Relaxed structures from a DFT study of interstitial Cu at the coherent twin boundary on (111) in BN (F-43m)

They can include metastable forms and reference structures, such as a clean host or a free molecule. Learned potentials proposed many of the starting structures, and made any amorphous part.

A guest at one site (B192CuN192, charge +1), relaxed in r2SCAN:
385
Lattice="7.6573 -4.4209 0 0 8.8419 0 0 0 33.382" pbc="T T T"
N 6.351 -2.208 1.507
N 2.547 -0.012 1.498
N 5.09 -0.009 1.529
N 7.642 -0.01 1.524
N 1.257 2.205 1.502
N 3.823 2.204 1.508
N 6.364 2.201 1.526
N 2.538 4.402 1.515
N 5.082 4.414 1.521
N 7.612 4.425 1.457
N 1.262 6.605 1.491
N 3.815 6.617 1.523
B 1.246 8.082 1.931
B 7.609 -2.938 1.972
B 3.821 -0.759 2.03
B 6.368 -0.738 2.042
B 2.556 1.475 1.984
B 5.091 1.462 2.042
B 7.644 1.462 2.034
B 1.26 3.677 2.035
B 3.815 3.671 2.036
B 6.351 3.679 2.023
B 2.542 5.868 2.015
B 5.09 5.882 2.041
N 1.068 8.172 3.389
N 7.594 -2.901 3.585
N 3.869 -0.784 3.629
N 6.386 -0.733 3.628
N 2.534 1.483 3.557
N 5.085 1.457 3.631
N 7.648 1.472 3.616
N 1.264 3.676 3.62
N 3.819 3.653 3.623
N 6.328 3.676 3.615
N 2.56 5.816 3.587
N 5.107 5.876 3.632
B 1.176 0.808 3.727
B 2.536 2.949 4.146
B 7.59 2.953 4.085
B 5.154 -1.49 4.165
B 7.65 -1.452 4.153
B 3.823 0.725 4.152
B 6.375 0.734 4.156
B 5.086 2.932 4.153
B 1.261 5.138 4.152
B 3.862 5.092 4.159
B 6.367 5.144 4.155
B 2.835 7.094 4.204
Cu 1.869 -0.362 4.931
N 6.407 -3.681 5.736
N 5.136 -1.476 5.738
N 6.389 0.743 5.728
N 5.132 2.947 5.729
N 0 2.965 5.732
N 2.566 2.957 5.728
N 1.271 5.118 5.723
N 3.881 5.108 5.736
N 2.658 7.095 5.725
N 0.034 7.38 5.718
N 3.846 0.777 5.767
N 1.264 0.86 6.04
B 7.655 -4.385 6.349
B 6.407 -2.205 6.268
B 5.128 0.002 6.276
B 7.656 -0.002 6.26
B 6.402 2.213 6.257
B 1.274 2.298 6.312
B 3.859 2.255 6.271
B 2.576 4.412 6.26
B 5.14 4.404 6.266
B 1.307 6.551 6.265
B 3.913 6.577 6.301
B 2.592 0.301 6.509
N 3.869 -2.215 7.845
N 6.406 -2.203 7.831
N 5.126 0.007 7.83
N 3.847 2.232 7.835
N 6.4 2.218 7.822
N 0.013 4.435 7.826
N 2.573 4.433 7.826
N 5.129 4.423 7.831
N 1.302 6.633 7.821
N 2.593 0.009 7.916
N 1.291 2.268 7.88
N 7.654 4.419 7.877
B 5.136 -2.947 8.374
B 1.283 -0.738 8.384
B 3.872 -0.74 8.39
B 6.404 -0.728 8.364
B 0.016 1.495 8.389
B 2.57 1.53 8.419
B 5.127 1.484 8.363
B 1.291 3.716 8.386
B 3.85 3.703 8.366
B 6.391 3.685 8.383
B 0.015 5.902 8.359
B 2.58 5.9 8.364
N 5.128 -2.942 9.936
N 1.293 -0.732 9.938
N 3.855 -0.732 9.943
N 6.4 -0.727 9.93
N 0.017 1.486 9.944
N 5.122 1.483 9.928
N 1.292 3.707 9.944
N 3.846 3.697 9.932
N 6.393 3.688 9.941
N 0.016 5.906 9.927
N 2.572 5.905 9.93
N 2.571 1.495 9.953
B 3.85 -2.205 10.466
B 6.398 -2.2 10.467
B 0.014 0.008 10.469
B 2.572 0.007 10.47
B 5.126 0.009 10.465
B 1.29 2.23 10.476
B 3.85 2.226 10.469
B 6.397 2.218 10.463
B 0.016 4.435 10.465
B 2.57 4.435 10.466
B 5.122 4.429 10.467
B 1.293 6.637 10.463
N 3.844 -2.204 12.014
N 6.396 -2.2 12.015
N 0.015 0.008 12.014
N 2.568 0.008 12.014
N 5.121 0.01 12.013
N 1.29 2.222 12.018
N 3.846 2.221 12.015
N 6.396 2.218 12.013
N 0.013 4.432 12.014
N 2.569 4.431 12.015
N 5.12 4.429 12.015
N 1.291 6.638 12.012
B 6.395 -3.675 12.54
B 2.567 -1.467 12.538
B 5.119 -1.465 12.539
B 1.29 0.746 12.54
B 3.845 0.746 12.539
B 6.396 0.746 12.54
B 0.013 2.958 12.541
B 2.568 2.958 12.541
B 5.121 2.956 12.541
B 1.29 5.166 12.539
B 3.843 5.166 12.541
B 0.014 7.375 12.538
N 6.393 -3.677 14.09
N 2.564 -1.467 14.089
N 5.117 -1.466 14.09
N 1.288 0.744 14.089
N 3.841 0.744 14.089
N 6.393 0.744 14.09
N 0.012 2.955 14.091
N 2.565 2.955 14.09
N 5.118 2.955 14.09
N 1.288 5.165 14.09
N 3.841 5.165 14.091
N 0.012 7.375 14.089
B 5.116 -2.94 14.614
B 1.288 -0.73 14.613
B 3.84 -0.73 14.613
B 6.392 -0.729 14.614
B 0.011 1.481 14.614
B 2.564 1.481 14.613
B 5.116 1.481 14.614
B 1.288 3.691 14.614
B 3.84 3.691 14.614
B 6.393 3.691 14.614
B 0.011 5.901 14.614
B 2.564 5.901 14.613
N 5.114 -2.941 16.166
N 1.285 -0.731 16.165
N 3.838 -0.731 16.165
N 6.39 -0.731 16.166
N 0.009 1.479 16.166
N 2.562 1.479 16.165
N 5.114 1.479 16.166
N 1.285 3.69 16.166
N 3.838 3.69 16.166
N 6.39 3.69 16.166
N 0.009 5.9 16.166
N 2.561 5.9 16.166
B 3.837 -2.205 16.688
B 6.389 -2.205 16.688
B 0.008 0.005 16.688
B 2.561 0.005 16.687
B 5.113 0.005 16.688
B 1.285 2.216 16.688
B 3.837 2.216 16.688
B 6.389 2.216 16.688
B 0.008 4.426 16.688
B 2.561 4.426 16.688
B 5.113 4.426 16.688
B 1.285 6.637 16.688
N 3.835 -2.206 18.242
N 6.387 -2.206 18.242
N 0.006 0.004 18.242
N 2.558 0.004 18.242
N 5.111 0.004 18.242
N 1.282 2.215 18.242
N 3.835 2.215 18.242
N 6.387 2.215 18.242
N 0.006 4.425 18.242
N 2.558 4.425 18.242
N 5.111 4.425 18.242
N 1.282 6.636 18.242
B 6.386 -3.68 18.762
B 2.558 -1.47 18.762
B 5.11 -1.47 18.762
B 1.281 0.741 18.762
B 3.834 0.741 18.762
B 6.386 0.741 18.762
B 0.005 2.951 18.762
B 2.558 2.951 18.762
B 5.11 2.951 18.762
B 1.281 5.162 18.762
B 3.834 5.162 18.762
B 0.005 7.372 18.762
N 6.384 -3.682 20.319
N 2.555 -1.471 20.319
N 5.108 -1.471 20.319
N 1.279 0.739 20.319
N 3.832 0.739 20.319
N 6.384 0.739 20.319
N 0.003 2.95 20.319
N 2.555 2.95 20.319
N 5.108 2.95 20.319
N 1.279 5.16 20.319
N 3.832 5.16 20.319
N 0.003 7.371 20.319
B 5.107 -2.945 20.837
B 1.278 -0.735 20.837
B 3.831 -0.735 20.837
B 6.383 -0.735 20.837
B 0.002 1.476 20.837
B 2.555 1.476 20.837
B 5.107 1.476 20.837
B 1.278 3.686 20.837
B 3.831 3.686 20.837
B 6.383 3.686 20.837
B 0.002 5.897 20.837
B 2.555 5.897 20.837
N 5.105 -2.946 22.396
N 1.276 -0.736 22.396
N 3.828 -0.736 22.396
N 6.381 -0.736 22.396
N 0 1.474 22.396
N 2.552 1.474 22.396
N 5.105 1.474 22.396
N 1.276 3.685 22.396
N 3.828 3.685 22.396
N 6.381 3.685 22.396
N 0 5.895 22.396
N 2.552 5.895 22.396
B 7.656 -4.421 22.913
B 3.828 -2.21 22.913
B 6.38 -2.21 22.913
B 2.552 0 22.913
B 5.104 0 22.913
B 7.656 0 22.913
B 1.275 2.211 22.913
B 3.828 2.211 22.913
B 6.38 2.211 22.913
B 2.551 4.421 22.913
B 5.104 4.421 22.913
B 1.275 6.632 22.913
N 6.378 -2.211 24.473
N 2.549 -0.001 24.473
N 5.102 -0.001 24.473
N 7.654 -0.001 24.473
N 1.273 2.21 24.473
N 3.825 2.21 24.473
N 6.378 2.21 24.473
N 2.549 4.42 24.473
N 5.102 4.42 24.473
N 7.654 4.42 24.473
N 1.273 6.631 24.473
N 3.825 6.631 24.473
B 5.101 -1.475 24.993
B 7.653 -1.475 24.993
B 1.272 0.736 24.993
B 3.825 0.736 24.993
B 6.377 0.736 24.993
B 2.548 2.946 24.993
B 5.101 2.946 24.993
B 7.653 2.946 24.993
B 1.272 5.156 24.993
B 3.825 5.157 24.993
B 6.377 5.157 24.993
B 2.548 7.367 24.993
N 5.098 -1.476 26.569
N 7.651 -1.476 26.569
N 1.27 0.734 26.569
N 3.822 0.734 26.569
N 6.374 0.734 26.569
N 2.546 2.945 26.569
N 5.098 2.945 26.569
N 7.651 2.945 26.569
N 1.27 5.155 26.569
N 3.822 5.155 26.569
N 6.374 5.155 26.569
N 2.546 7.366 26.568
B 6.374 -2.213 27.085
B 2.545 -0.003 27.085
B 5.098 -0.003 27.085
B 7.65 -0.003 27.085
B 1.269 2.207 27.084
B 3.822 2.208 27.085
B 6.374 2.207 27.085
B 2.545 4.418 27.085
B 5.097 4.418 27.085
B 7.65 4.418 27.085
B 1.269 6.628 27.085
B 3.821 6.629 27.084
N 6.371 -2.214 28.649
N 2.543 -0.004 28.649
N 5.095 -0.004 28.65
N 7.648 -0.005 28.649
N 1.267 2.206 28.649
N 3.82 2.206 28.65
N 6.372 2.206 28.649
N 2.543 4.416 28.649
N 5.095 4.417 28.649
N 7.648 4.417 28.649
N 1.266 6.627 28.65
N 3.818 6.628 28.648
B 7.647 -2.952 29.161
B 3.818 -0.741 29.16
B 6.37 -0.741 29.161
B 2.543 1.469 29.161
B 5.095 1.469 29.161
B 7.647 1.468 29.161
B 1.266 3.679 29.161
B 3.819 3.68 29.161
B 6.371 3.68 29.161
B 2.542 5.889 29.161
B 5.093 5.891 29.16
B 1.266 8.1 29.161
N 7.644 -2.952 30.728
N 3.816 -0.742 30.728
N 6.368 -0.742 30.731
N 2.541 1.468 30.728
N 5.094 1.468 30.731
N 7.644 1.466 30.729
N 1.264 3.676 30.728
N 3.817 3.679 30.73
N 6.368 3.679 30.728
N 2.539 5.887 30.729
N 5.089 5.891 30.727
N 1.264 8.098 30.729
B 5.089 -1.478 31.239
B 7.643 -1.479 31.239
B 1.264 0.731 31.237
B 3.818 0.731 31.239
B 6.368 0.73 31.243
B 2.541 2.94 31.238
B 5.094 2.942 31.24
B 7.643 2.939 31.238
B 1.263 5.148 31.238
B 3.814 5.152 31.24
B 6.363 5.155 31.234
B 2.54 7.361 31.238
N 5.086 -1.478 32.812
N 7.64 -1.48 32.811
N 1.261 0.73 32.804
N 3.818 0.731 32.809
N 6.366 0.729 32.818
N 2.54 2.938 32.809
N 5.093 2.942 32.813
N 7.64 2.937 32.805
N 1.261 5.143 32.808
N 3.812 5.15 32.814
N 6.355 5.157 32.798
N 2.539 7.358 32.808
B 6.357 -2.212 33.313
B 2.544 -0.009 33.311
B 5.091 -0.006 33.327
B 7.642 -0.009 33.326
B 1.26 2.204 33.312
B 3.821 2.205 33.317
B 6.366 2.202 33.326
B 2.537 4.407 33.321
B 5.086 4.416 33.322
B 7.625 4.419 33.297
B 1.26 6.612 33.31
B 3.813 6.622 33.322

A guest at one site (B192CuN192, charge +1), relaxed in r2SCAN:
385
Lattice="7.6573 -4.4209 0 0 8.8419 0 0 0 33.382" pbc="T T T"
N 3.837 -2.209 1.523
N 6.379 -2.199 1.507
N 0.005 0.002 1.501
N 2.566 -0.011 1.47
N 5.116 0.005 1.522
N 1.274 2.227 1.47
N 3.863 2.23 1.465
N 6.397 2.217 1.519
N 0.006 4.427 1.523
N 2.563 4.428 1.522
N 5.119 4.43 1.519
N 1.286 6.623 1.507
B 2.582 1.49 1.89
B 5.112 -2.942 2.041
B 7.642 -2.93 1.978
B 3.842 -0.74 2.019
B 6.391 -0.731 2.042
B 5.127 1.483 2.016
B 1.28 3.696 2.019
B 3.848 3.698 2.017
B 6.388 3.688 2.036
B 0.009 5.897 2.041
B 2.563 5.9 2.042
B 1.284 8.083 1.978
N 2.608 1.508 3.356
N 5.115 -2.942 3.626
N 7.636 -2.942 3.567
N 3.849 -0.744 3.613
N 6.4 -0.74 3.631
N 5.141 1.48 3.607
N 1.281 3.705 3.613
N 3.852 3.711 3.607
N 6.385 3.686 3.623
N 0.01 5.9 3.626
N 2.56 5.911 3.631
N 1.271 8.084 3.566
B 1.213 0.701 3.745
B 3.945 0.695 4.067
B 2.574 3.066 4.065
B 2.56 -1.461 4.155
B 5.126 -1.483 4.159
B 6.41 0.734 4.157
B 0.016 2.947 4.155
B 7.646 2.945 4.153
B 5.117 2.954 4.154
B 6.374 5.148 4.153
B 1.28 5.18 4.158
B 3.84 5.183 4.157
Cu 2.283 1.311 5.032
N 5.107 -1.479 5.731
N 7.65 -1.485 5.746
N 6.395 0.728 5.731
N 7.646 2.935 5.732
N 5.121 2.956 5.729
N 1.273 5.161 5.731
N 3.829 5.173 5.731
N 6.365 5.153 5.732
N 2.539 7.366 5.747
N 3.915 0.731 5.772
N 2.59 3.021 5.771
N 1.158 0.668 6.116
B 3.832 -2.21 6.269
B 6.366 -2.223 6.269
B 5.136 -0.02 6.279
B 3.892 2.246 6.309
B 6.385 2.199 6.264
B 0.003 4.422 6.269
B 5.097 4.429 6.264
B 7.579 4.375 6.331
B 2.551 4.456 6.279
B 1.259 6.623 6.269
B 2.493 -0.101 6.429
B 1.162 2.209 6.427
N 6.373 -2.22 7.834
N 5.111 -0.012 7.839
N 7.654 -0.002 7.832
N 3.83 2.21 7.844
N 6.371 2.2 7.83
N 2.546 4.431 7.839
N 5.091 4.416 7.83
N 1.265 6.628 7.834
N 3.826 6.628 7.832
N 2.567 -0.028 7.913
N 1.26 2.236 7.912
N 7.602 4.388 7.896
B 7.628 -2.963 8.407
B 3.842 -0.754 8.399
B 6.38 -0.744 8.371
B 2.552 1.473 8.4
B 5.107 1.462 8.373
B 7.647 1.468 8.367
B 1.269 3.702 8.399
B 3.82 3.69 8.373
B 6.353 3.667 8.396
B 2.547 5.896 8.371
B 5.096 5.887 8.367
B 1.248 8.086 8.408
N 6.379 -0.744 9.937
N 2.548 1.47 9.949
N 5.099 1.465 9.937
N 7.648 1.47 9.935
N 3.819 3.682 9.937
N 2.546 5.895 9.937
N 5.098 5.887 9.935
N 7.644 -2.955 9.955
N 3.832 -0.748 9.951
N 1.27 3.691 9.951
N 6.36 3.671 9.952
N 1.264 8.095 9.955
B 6.371 -2.215 10.473
B 2.548 -0.008 10.477
B 5.103 -0.007 10.472
B 7.65 -0.001 10.472
B 1.268 2.21 10.477
B 3.825 2.207 10.471
B 6.371 2.202 10.472
B 2.546 4.422 10.472
B 5.093 4.415 10.472
B 7.642 4.411 10.481
B 1.268 6.624 10.473
B 3.825 6.624 10.472
N 6.373 -2.214 12.02
N 2.547 -0.005 12.021
N 5.101 -0.004 12.02
N 7.65 -0.003 12.02
N 1.27 2.207 12.021
N 3.824 2.207 12.018
N 6.375 2.204 12.02
N 2.548 4.418 12.02
N 5.096 4.417 12.02
N 7.649 4.415 12.024
N 1.27 6.625 12.02
N 3.823 6.625 12.02
B 5.099 -1.478 12.545
B 7.65 -1.477 12.545
B 1.27 0.732 12.545
B 3.824 0.733 12.544
B 6.375 0.732 12.546
B 2.548 2.944 12.544
B 5.099 2.943 12.545
B 7.651 2.941 12.546
B 1.27 5.153 12.545
B 3.823 5.154 12.546
B 6.373 5.154 12.546
B 2.547 7.362 12.545
N 5.1 -1.477 14.095
N 7.652 -1.477 14.094
N 1.271 0.733 14.095
N 3.824 0.734 14.094
N 6.376 0.733 14.096
N 2.548 2.944 14.094
N 5.1 2.944 14.095
N 7.652 2.943 14.095
N 1.271 5.154 14.095
N 3.824 5.154 14.096
N 6.376 5.154 14.095
N 2.548 7.364 14.094
B 7.653 -2.951 14.618
B 3.824 -0.74 14.618
B 6.376 -0.74 14.618
B 2.548 1.47 14.617
B 5.101 1.47 14.618
B 7.653 1.47 14.619
B 1.272 3.681 14.618
B 3.824 3.681 14.618
B 6.376 3.681 14.618
B 2.548 5.891 14.618
B 5.1 5.891 14.619
B 1.272 8.101 14.618
N 7.654 -2.95 16.17
N 3.825 -0.739 16.17
N 6.378 -0.74 16.17
N 2.549 1.471 16.169
N 5.102 1.471 16.17
N 7.654 1.471 16.17
N 1.273 3.681 16.17
N 3.825 3.681 16.17
N 6.378 3.681 16.17
N 2.549 5.892 16.17
N 5.101 5.892 16.17
N 1.273 8.102 16.17
B 6.378 -2.213 16.691
B 2.549 -0.002 16.691
B 5.102 -0.002 16.691
B 7.654 -0.003 16.691
B 1.273 2.208 16.691
B 3.826 2.208 16.691
B 6.378 2.208 16.691
B 2.549 4.418 16.691
B 5.102 4.418 16.691
B 7.654 4.418 16.691
B 1.273 6.629 16.691
B 3.826 6.629 16.691
N 6.379 -2.212 18.245
N 2.551 -0.002 18.245
N 5.103 -0.002 18.245
N 7.656 -0.002 18.245
N 1.274 2.209 18.245
N 3.827 2.209 18.245
N 6.379 2.209 18.245
N 2.551 4.419 18.245
N 5.103 4.419 18.245
N 7.656 4.419 18.245
N 1.274 6.63 18.245
N 3.827 6.63 18.245
B 5.103 -1.475 18.765
B 7.656 -1.475 18.765
B 1.275 0.735 18.765
B 3.827 0.735 18.765
B 6.38 0.735 18.765
B 2.551 2.946 18.765
B 5.103 2.946 18.765
B 7.656 2.946 18.765
B 1.275 5.156 18.765
B 3.827 5.156 18.765
B 6.38 5.156 18.765
B 2.551 7.367 18.765
N 5.105 -1.474 20.321
N 1.276 0.736 20.321
N 3.828 0.736 20.321
N 6.381 0.736 20.321
N 0 2.946 20.321
N 2.552 2.946 20.321
N 5.105 2.946 20.321
N 1.276 5.157 20.321
N 3.828 5.157 20.321
N 6.381 5.157 20.321
N 0 7.367 20.321
N 2.552 7.367 20.321
B 5.105 -2.948 20.839
B 1.276 -0.737 20.839
B 3.829 -0.737 20.839
B 6.381 -0.737 20.839
B 0 1.473 20.839
B 2.553 1.473 20.839
B 5.105 1.473 20.839
B 1.276 3.683 20.839
B 3.829 3.683 20.839
B 6.381 3.683 20.839
B 0 5.894 20.839
B 2.553 5.894 20.839
N 5.106 -2.947 22.397
N 1.277 -0.737 22.397
N 3.83 -0.737 22.397
N 6.382 -0.737 22.397
N 0.001 1.474 22.397
N 2.554 1.474 22.397
N 5.106 1.474 22.397
N 1.277 3.684 22.397
N 3.83 3.684 22.397
N 6.382 3.684 22.397
N 0.001 5.895 22.397
N 2.554 5.895 22.397
B 3.83 -2.21 22.913
B 6.383 -2.21 22.913
B 0.002 0 22.913
B 2.554 0 22.913
B 5.106 0 22.913
B 1.278 2.211 22.913
B 3.83 2.211 22.913
B 6.383 2.211 22.913
B 0.002 4.421 22.913
B 2.554 4.421 22.913
B 5.106 4.421 22.913
B 1.278 6.632 22.913
N 3.831 -2.209 24.473
N 6.384 -2.209 24.473
N 0.003 0.001 24.473
N 2.555 0.001 24.473
N 5.108 0.001 24.473
N 1.279 2.212 24.473
N 3.831 2.212 24.473
N 6.384 2.211 24.473
N 0.003 4.422 24.473
N 2.555 4.422 24.473
N 5.108 4.422 24.473
N 1.279 6.632 24.473
B 6.384 -3.683 24.992
B 2.556 -1.472 24.992
B 5.108 -1.472 24.992
B 1.279 0.738 24.992
B 3.832 0.738 24.992
B 6.384 0.738 24.992
B 0.003 2.949 24.992
B 2.556 2.948 24.992
B 5.108 2.949 24.992
B 1.279 5.159 24.992
B 3.832 5.159 24.992
B 0.003 7.369 24.992
N 6.386 -3.682 26.568
N 2.557 -1.472 26.568
N 5.109 -1.472 26.568
N 1.281 0.739 26.568
N 3.833 0.739 26.568
N 6.385 0.739 26.568
N 0.004 2.949 26.568
N 2.557 2.949 26.568
N 5.11 2.949 26.568
N 1.281 5.16 26.568
N 3.833 5.16 26.568
N 0.005 7.37 26.568
B 3.833 -2.209 27.083
B 6.386 -2.208 27.083
B 0.005 0.002 27.083
B 2.557 0.002 27.083
B 5.109 0.002 27.083
B 1.281 2.213 27.083
B 3.834 2.213 27.083
B 6.386 2.213 27.083
B 0.005 4.423 27.083
B 2.557 4.423 27.083
B 5.11 4.423 27.083
B 1.281 6.633 27.083
N 3.834 -2.208 28.648
N 6.386 -2.207 28.648
N 0.007 0.003 28.647
N 2.558 0.003 28.647
N 5.11 0.003 28.647
N 1.282 2.213 28.647
N 3.835 2.214 28.648
N 6.388 2.214 28.648
N 0.005 4.424 28.648
N 2.558 4.423 28.647
N 5.111 4.424 28.648
N 1.282 6.634 28.648
B 5.111 -2.944 29.159
B 1.283 -0.734 29.158
B 3.835 -0.734 29.158
B 6.386 -0.733 29.159
B 0.006 1.477 29.158
B 2.559 1.477 29.158
B 5.112 1.477 29.158
B 1.282 3.687 29.158
B 3.836 3.688 29.158
B 6.389 3.688 29.158
B 0.006 5.897 29.159
B 2.559 5.896 29.159
N 5.111 -2.943 30.728
N 1.284 -0.735 30.725
N 3.836 -0.734 30.725
N 6.386 -0.732 30.727
N 0.006 1.479 30.725
N 2.56 1.478 30.725
N 5.114 1.479 30.726
N 1.282 3.688 30.725
N 3.838 3.689 30.726
N 6.391 3.689 30.725
N 0.007 5.897 30.728
N 2.56 5.895 30.727
B 6.389 -3.679 31.236
B 2.56 -1.474 31.233
B 5.11 -1.469 31.237
B 1.283 0.74 31.233
B 3.839 0.74 31.233
B 6.388 0.741 31.238
B 0.004 2.954 31.233
B 2.561 2.953 31.233
B 5.118 2.954 31.233
B 1.283 5.159 31.237
B 3.837 5.161 31.238
B 0.009 7.371 31.236
N 6.389 -3.677 32.808
N 2.561 -1.478 32.801
N 5.109 -1.468 32.81
N 1.283 0.74 32.799
N 3.842 0.741 32.8
N 6.39 0.743 32.814
N 0.001 2.957 32.801
N 2.563 2.956 32.8
N 5.124 2.958 32.8
N 1.284 5.158 32.81
N 3.838 5.162 32.814
N 0.011 7.371 32.808
B 3.837 -2.209 33.322
B 6.382 -2.201 33.314
B 0.006 0.003 33.31
B 2.564 -0.007 33.296
B 5.115 0.005 33.321
B 1.277 2.224 33.296
B 3.854 2.224 33.295
B 6.394 2.217 33.32
B 0.005 4.427 33.322
B 2.562 4.426 33.321
B 5.118 4.429 33.32
B 1.286 6.627 33.314
